Relaxed structures from a DFT study of the etch step *MoI2 + *I → MoI3(g) (the Mo is an adatom, and takes I from the terrace) on Mo(110) with 3.6 I per nm² on its terrace

They can include metastable forms and reference structures, such as a clean host or a free molecule. Learned potentials proposed many of the starting structures, and made any amorphous part.

A slab (I6Mo65), relaxed in r2SCAN+rVV10 with the first 32 atoms held:
71
Lattice="10.8912 0 0 -3.6304 10.2683 0 0 0 22.5" pbc="T T F"
Mo 0.908 1.284 6
Mo 3.63 1.284 6
Mo 6.353 1.284 6
Mo 9.076 1.284 6
Mo 0 3.851 6
Mo 2.723 3.851 6
Mo 5.446 3.851 6
Mo 8.168 3.851 6
Mo -0.908 6.418 6
Mo 1.815 6.418 6
Mo 4.538 6.418 6
Mo 7.261 6.418 6
Mo -1.815 8.985 6
Mo 0.908 8.985 6
Mo 3.63 8.985 6
Mo 6.353 8.985 6
Mo 0 0 8.223
Mo 2.723 0 8.223
Mo 5.446 0 8.223
Mo 8.168 0 8.223
Mo -0.908 2.567 8.223
Mo 1.815 2.567 8.223
Mo 4.538 2.567 8.223
Mo 7.261 2.567 8.223
Mo -1.815 5.134 8.223
Mo 0.908 5.134 8.223
Mo 3.63 5.134 8.223
Mo 6.353 5.134 8.223
Mo -2.723 7.701 8.223
Mo 0 7.701 8.223
Mo 2.723 7.701 8.223
Mo 5.446 7.701 8.223
Mo 0.919 1.28 10.423
Mo 3.62 1.301 10.446
Mo 6.339 1.281 10.442
Mo -0.008 3.815 10.424
Mo 2.715 3.837 10.428
Mo 8.169 3.856 10.443
Mo -0.909 6.434 10.429
Mo 1.82 6.416 10.427
Mo 7.241 6.42 10.449
Mo 0.905 8.977 10.44
Mo 3.65 8.99 10.436
Mo 9.066 1.292 10.479
Mo 5.457 3.841 10.473
Mo 4.547 6.414 10.463
Mo -1.814 8.988 10.46
Mo 6.357 8.986 10.467
Mo 2.663 0.008 12.592
Mo 8.115 0.003 12.579
Mo 10.867 0.003 12.624
Mo -0.854 2.532 12.561
Mo 4.487 2.602 12.591
Mo 0.911 5.145 12.552
Mo 6.381 5.138 12.607
Mo 9.04 5.173 12.579
Mo -2.645 7.686 12.608
Mo 2.722 7.741 12.605
Mo 1.824 10.267 12.586
Mo 1.836 2.569 12.686
Mo 7.247 2.561 12.721
Mo 3.645 5.153 12.673
Mo 0.066 7.679 12.704
Mo 5.482 7.711 12.726
Mo 1.967 6.231 14.384
I 5.62 1.526 14.94
I 8.809 3.621 14.894
I -1.278 8.656 14.955
I 5.758 9.676 14.98
I 5.127 5.842 15.055
I 1.803 3.405 15.409

A slab (I6Mo65), relaxed in r2SCAN+rVV10 with the first 32 atoms held:
71
Lattice="10.8912 0 0 -3.6304 10.2683 0 0 0 22.5" pbc="T T F"
Mo 0.908 1.284 6
Mo 3.63 1.284 6
Mo 6.353 1.284 6
Mo 9.076 1.284 6
Mo 0 3.851 6
Mo 2.723 3.851 6
Mo 5.446 3.851 6
Mo 8.168 3.851 6
Mo -0.908 6.418 6
Mo 1.815 6.418 6
Mo 4.538 6.418 6
Mo 7.261 6.418 6
Mo -1.815 8.985 6
Mo 0.908 8.985 6
Mo 3.63 8.985 6
Mo 6.353 8.985 6
Mo 0 0 8.223
Mo 2.723 0 8.223
Mo 5.446 0 8.223
Mo 8.168 0 8.223
Mo -0.908 2.567 8.223
Mo 1.815 2.567 8.223
Mo 4.538 2.567 8.223
Mo 7.261 2.567 8.223
Mo -1.815 5.134 8.223
Mo 0.908 5.134 8.223
Mo 3.63 5.134 8.223
Mo 6.353 5.134 8.223
Mo -2.723 7.701 8.223
Mo 0 7.701 8.223
Mo 2.723 7.701 8.223
Mo 5.446 7.701 8.223
Mo 3.625 1.289 10.416
Mo 0 3.826 10.445
Mo 5.462 3.839 10.449
Mo -0.897 6.431 10.446
Mo 7.254 6.421 10.416
Mo 0.899 8.97 10.446
Mo 3.654 8.993 10.445
Mo 0.894 1.283 10.462
Mo 6.338 1.278 10.453
Mo 9.09 1.274 10.466
Mo 2.724 3.847 10.463
Mo 8.168 3.866 10.453
Mo 1.813 6.419 10.451
Mo 4.542 6.418 10.463
Mo -1.813 8.983 10.465
Mo 6.35 8.998 10.462
Mo 5.426 0.003 12.577
Mo -0.858 2.549 12.65
Mo 1.803 2.622 12.643
Mo 7.265 2.564 12.628
Mo 0.934 5.148 12.572
Mo 3.687 5.094 12.59
Mo 9.067 5.152 12.577
Mo -2.702 7.673 12.551
Mo 2.719 7.672 12.572
Mo 5.39 7.694 12.643
Mo -0.875 10.259 12.55
Mo 10.836 0.039 12.66
Mo 4.529 2.53 12.655
Mo 6.386 5.155 12.655
Mo -0.014 7.712 12.661
Mo 4.572 10.228 12.65
Mo 5.937 3.503 14.603
I 1.395 6.714 14.928
I -2.174 9.24 14.882
I 6.665 0.664 15.045
I 8.857 3.761 15.045
I 3.176 2.912 15.215
I 5.575 6.303 15.216

A slab (I6Mo65), relaxed in r2SCAN+rVV10 with the first 32 atoms held:
71
Lattice="10.8912 0 0 -3.6304 10.2683 0 0 0 22.5" pbc="T T F"
Mo 0.908 1.284 6
Mo 3.63 1.284 6
Mo 6.353 1.284 6
Mo 9.076 1.284 6
Mo 0 3.851 6
Mo 2.723 3.851 6
Mo 5.446 3.851 6
Mo 8.168 3.851 6
Mo -0.908 6.418 6
Mo 1.815 6.418 6
Mo 4.538 6.418 6
Mo 7.261 6.418 6
Mo -1.815 8.985 6
Mo 0.908 8.985 6
Mo 3.63 8.985 6
Mo 6.353 8.985 6
Mo 0 0 8.223
Mo 2.723 0 8.223
Mo 5.446 0 8.223
Mo 8.168 0 8.223
Mo -0.908 2.567 8.223
Mo 1.815 2.567 8.223
Mo 4.538 2.567 8.223
Mo 7.261 2.567 8.223
Mo -1.815 5.134 8.223
Mo 0.908 5.134 8.223
Mo 3.63 5.134 8.223
Mo 6.353 5.134 8.223
Mo -2.723 7.701 8.223
Mo 0 7.701 8.223
Mo 2.723 7.701 8.223
Mo 5.446 7.701 8.223
Mo 0.915 1.288 10.438
Mo 2.702 3.827 10.406
Mo 8.165 3.828 10.442
Mo 5.436 3.859 10.436
Mo 1.82 6.424 10.438
Mo 4.542 6.421 10.433
Mo 7.267 6.438 10.449
Mo -1.818 8.976 10.432
Mo 6.36 9 10.444
Mo 3.636 1.282 10.463
Mo 6.352 1.278 10.471
Mo 9.054 1.277 10.453
Mo -0.006 3.85 10.457
Mo -0.907 6.414 10.466
Mo 0.932 8.986 10.455
Mo 3.643 8.984 10.478
Mo 2.692 0.008 12.577
Mo 8.113 0.046 12.635
Mo 1.825 2.551 12.603
Mo 4.51 2.551 12.593
Mo 7.299 2.579 12.649
Mo 9.953 2.615 12.592
Mo 0.916 5.085 12.602
Mo 3.604 5.106 12.603
Mo 6.405 5.121 12.593
Mo -1.82 5.174 12.621
Mo -2.732 7.725 12.607
Mo 0.021 7.66 12.599
Mo -3.587 10.244 12.567
Mo 5.427 7.627 12.702
Mo 2.666 7.703 12.71
Mo 1.876 10.224 12.658
Mo 4.57 6.059 14.51
I 4.027 0.884 14.92
I 0.495 3.403 14.945
I 5.953 9.491 14.909
I -1.431 6.934 14.955
I 6.538 4.129 15.237
I 2.573 7.59 15.578

A slab (I3Mo64), relaxed in r2SCAN+rVV10 with the first 32 atoms held:
67
Lattice="10.8912 0 0 -3.6304 10.2683 0 0 0 22.5" pbc="T T F"
Mo 0.908 1.284 6
Mo 3.63 1.284 6
Mo 6.353 1.284 6
Mo 9.076 1.284 6
Mo 0 3.851 6
Mo 2.723 3.851 6
Mo 5.446 3.851 6
Mo 8.168 3.851 6
Mo -0.908 6.418 6
Mo 1.815 6.418 6
Mo 4.538 6.418 6
Mo 7.261 6.418 6
Mo -1.815 8.985 6
Mo 0.908 8.985 6
Mo 3.63 8.985 6
Mo 6.353 8.985 6
Mo 0 0 8.223
Mo 2.723 0 8.223
Mo 5.446 0 8.223
Mo 8.168 0 8.223
Mo -0.908 2.567 8.223
Mo 1.815 2.567 8.223
Mo 4.538 2.567 8.223
Mo 7.261 2.567 8.223
Mo -1.815 5.134 8.223
Mo 0.908 5.134 8.223
Mo 3.63 5.134 8.223
Mo 6.353 5.134 8.223
Mo -2.723 7.701 8.223
Mo 0 7.701 8.223
Mo 2.723 7.701 8.223
Mo 5.446 7.701 8.223
Mo 8.162 3.829 10.431
Mo 2.739 3.859 10.44
Mo 5.446 3.87 10.44
Mo 4.539 6.419 10.448
Mo 0.923 8.998 10.437
Mo 6.359 8.963 10.439
Mo 0.908 1.28 10.46
Mo 3.626 1.288 10.468
Mo 6.346 1.291 10.46
Mo 9.085 1.278 10.455
Mo 0 3.85 10.464
Mo -0.913 6.421 10.454
Mo 1.812 6.417 10.455
Mo 7.269 6.414 10.469
Mo -1.829 8.975 10.452
Mo 3.631 8.986 10.454
Mo 2.763 0.002 12.586
Mo 1.769 2.591 12.625
Mo 4.509 2.581 12.62
Mo 7.259 2.559 12.566
Mo 9.911 2.618 12.624
Mo 0.96 5.113 12.592
Mo 3.631 5.13 12.592
Mo 6.338 5.138 12.574
Mo 9.079 5.112 12.603
Mo 0.021 7.68 12.579
Mo 2.726 7.687 12.591
Mo 5.446 7.689 12.585
Mo 8.113 7.752 12.647
Mo 1.884 10.222 12.622
Mo -3.587 10.252 12.626
Mo 4.533 10.267 12.567
I 4.256 0.903 14.926
I 0.275 1.672 14.93
I -1.33 6.726 14.896

A slab (I6Mo65), relaxed in r2SCAN+rVV10 with the first 32 atoms held:
71
Lattice="10.8912 0 0 -3.6304 10.2683 0 0 0 22.5" pbc="T T F"
Mo 0.908 1.284 6
Mo 3.63 1.284 6
Mo 6.353 1.284 6
Mo 9.076 1.284 6
Mo 0 3.851 6
Mo 2.723 3.851 6
Mo 5.446 3.851 6
Mo 8.168 3.851 6
Mo -0.908 6.418 6
Mo 1.815 6.418 6
Mo 4.538 6.418 6
Mo 7.261 6.418 6
Mo -1.815 8.985 6
Mo 0.908 8.985 6
Mo 3.63 8.985 6
Mo 6.353 8.985 6
Mo 0 0 8.223
Mo 2.723 0 8.223
Mo 5.446 0 8.223
Mo 8.168 0 8.223
Mo -0.908 2.567 8.223
Mo 1.815 2.567 8.223
Mo 4.538 2.567 8.223
Mo 7.261 2.567 8.223
Mo -1.815 5.134 8.223
Mo 0.908 5.134 8.223
Mo 3.63 5.134 8.223
Mo 6.353 5.134 8.223
Mo -2.723 7.701 8.223
Mo 0 7.701 8.223
Mo 2.723 7.701 8.223
Mo 5.446 7.701 8.223
Mo 3.631 1.297 10.442
Mo 9.061 1.282 10.423
Mo 8.178 3.858 10.435
Mo 4.547 6.391 10.449
Mo 7.25 6.418 10.447
Mo 0.902 8.967 10.439
Mo 3.635 8.997 10.435
Mo 6.371 9.018 10.414
Mo 0.92 1.292 10.454
Mo 6.353 1.282 10.456
Mo 2.706 3.845 10.466
Mo 5.418 3.839 10.463
Mo -0.008 3.856 10.463
Mo -0.896 6.412 10.468
Mo 1.822 6.416 10.461
Mo -1.808 8.977 10.461
Mo 2.682 0.009 12.597
Mo 8.163 0.013 12.63
Mo 10.853 0.003 12.561
Mo 1.878 2.507 12.636
Mo 7.287 2.512 12.58
Mo 4.48 2.588 12.648
Mo 9.941 2.579 12.572
Mo 9.039 5.12 12.64
Mo -2.668 7.71 12.586
Mo 0.039 7.673 12.631
Mo 2.707 7.716 12.598
Mo 5.481 7.76 12.593
Mo 1.836 10.241 12.571
Mo 3.684 5.116 12.712
Mo 6.361 5.1 12.657
Mo 0.881 5.153 12.672
Mo 5.106 6.341 14.504
I 5.862 1.547 14.907
I 0.382 3.226 14.934
I -1.194 8.714 14.947
I 2.406 6.416 15.124
I 5.679 9.39 15.058
I 7.603 5.265 15.274

A slab (I6Mo65), relaxed in r2SCAN+rVV10 with the first 32 atoms held:
71
Lattice="10.8912 0 0 -3.6304 10.2683 0 0 0 22.5" pbc="T T F"
Mo 0.908 1.284 6
Mo 3.63 1.284 6
Mo 6.353 1.284 6
Mo 9.076 1.284 6
Mo 0 3.851 6
Mo 2.723 3.851 6
Mo 5.446 3.851 6
Mo 8.168 3.851 6
Mo -0.908 6.418 6
Mo 1.815 6.418 6
Mo 4.538 6.418 6
Mo 7.261 6.418 6
Mo -1.815 8.985 6
Mo 0.908 8.985 6
Mo 3.63 8.985 6
Mo 6.353 8.985 6
Mo 0 0 8.223
Mo 2.723 0 8.223
Mo 5.446 0 8.223
Mo 8.168 0 8.223
Mo -0.908 2.567 8.223
Mo 1.815 2.567 8.223
Mo 4.538 2.567 8.223
Mo 7.261 2.567 8.223
Mo -1.815 5.134 8.223
Mo 0.908 5.134 8.223
Mo 3.63 5.134 8.223
Mo 6.353 5.134 8.223
Mo -2.723 7.701 8.223
Mo 0 7.701 8.223
Mo 2.723 7.701 8.223
Mo 5.446 7.701 8.223
Mo 3.631 1.277 10.449
Mo 9.067 1.274 10.441
Mo 2.721 3.832 10.417
Mo 8.168 3.872 10.435
Mo 1.832 6.407 10.443
Mo 4.523 6.438 10.444
Mo -1.801 8.989 10.446
Mo 0.899 8.973 10.444
Mo 6.35 8.991 10.423
Mo 0.903 1.285 10.466
Mo 6.34 1.287 10.464
Mo 5.435 3.843 10.452
Mo -0.006 3.856 10.466
Mo -0.909 6.421 10.458
Mo 7.262 6.423 10.457
Mo 3.652 8.998 10.469
Mo 10.841 0.041 12.592
Mo 5.416 0.066 12.591
Mo 1.829 2.512 12.582
Mo 7.247 2.59 12.576
Mo 9.951 2.592 12.589
Mo 0.875 5.09 12.571
Mo 3.587 5.093 12.643
Mo 9.039 5.147 12.639
Mo 6.358 5.16 12.592
Mo -2.685 7.678 12.589
Mo -0.012 7.731 12.635
Mo -0.839 10.22 12.624
Mo 4.525 2.606 12.672
Mo 2.717 7.697 12.66
Mo 5.436 7.757 12.665
Mo 4.598 10.26 12.655
Mo 4.107 6.647 14.515
I 1.423 0.716 14.931
I 6.856 1.025 14.906
I -0.565 4.185 14.95
I 6.908 6.767 15.025
I 3.949 3.85 15.272
I 1.51 7.611 15.264

A slab (I6Mo65), relaxed in r2SCAN+rVV10 with the first 32 atoms held:
71
Lattice="10.8912 0 0 -3.6304 10.2683 0 0 0 22.5" pbc="T T F"
Mo 0.908 1.284 6
Mo 3.63 1.284 6
Mo 6.353 1.284 6
Mo 9.076 1.284 6
Mo 0 3.851 6
Mo 2.723 3.851 6
Mo 5.446 3.851 6
Mo 8.168 3.851 6
Mo -0.908 6.418 6
Mo 1.815 6.418 6
Mo 4.538 6.418 6
Mo 7.261 6.418 6
Mo -1.815 8.985 6
Mo 0.908 8.985 6
Mo 3.63 8.985 6
Mo 6.353 8.985 6
Mo 0 0 8.223
Mo 2.723 0 8.223
Mo 5.446 0 8.223
Mo 8.168 0 8.223
Mo -0.908 2.567 8.223
Mo 1.815 2.567 8.223
Mo 4.538 2.567 8.223
Mo 7.261 2.567 8.223
Mo -1.815 5.134 8.223
Mo 0.908 5.134 8.223
Mo 3.63 5.134 8.223
Mo 6.353 5.134 8.223
Mo -2.723 7.701 8.223
Mo 0 7.701 8.223
Mo 2.723 7.701 8.223
Mo 5.446 7.701 8.223
Mo 0.925 1.3 10.446
Mo 9.064 1.273 10.429
Mo 8.188 3.848 10.411
Mo -0.902 6.402 10.439
Mo 4.541 6.391 10.449
Mo 6.374 9.022 10.407
Mo 3.636 1.272 10.485
Mo 6.354 1.285 10.456
Mo 2.715 3.845 10.465
Mo 5.425 3.838 10.452
Mo 0 3.852 10.463
Mo 1.825 6.414 10.459
Mo 7.26 6.435 10.457
Mo -1.81 8.988 10.45
Mo 0.909 8.974 10.464
Mo 3.617 9.001 10.458
Mo 2.608 0.022 12.63
Mo 8.13 0.024 12.626
Mo 1.882 2.528 12.641
Mo 7.308 2.544 12.571
Mo 4.482 2.603 12.64
Mo 9.943 2.578 12.57
Mo 6.373 5.089 12.619
Mo 9.078 5.117 12.622
Mo 0.883 5.154 12.635
Mo 8.181 7.641 12.584
Mo 0.022 7.682 12.58
Mo 2.731 7.675 12.626
Mo 5.442 7.8 12.578
Mo -3.613 10.226 12.585
Mo 3.71 5.12 12.71
Mo 1.833 10.215 12.71
Mo 5.298 6.378 14.494
I 6.023 1.873 14.937
I 0.37 3.286 14.931
I 0.057 9.219 14.949
I 5.79 9.495 15.016
I 8.021 6.082 15.117
I 2.657 6.301 15.204
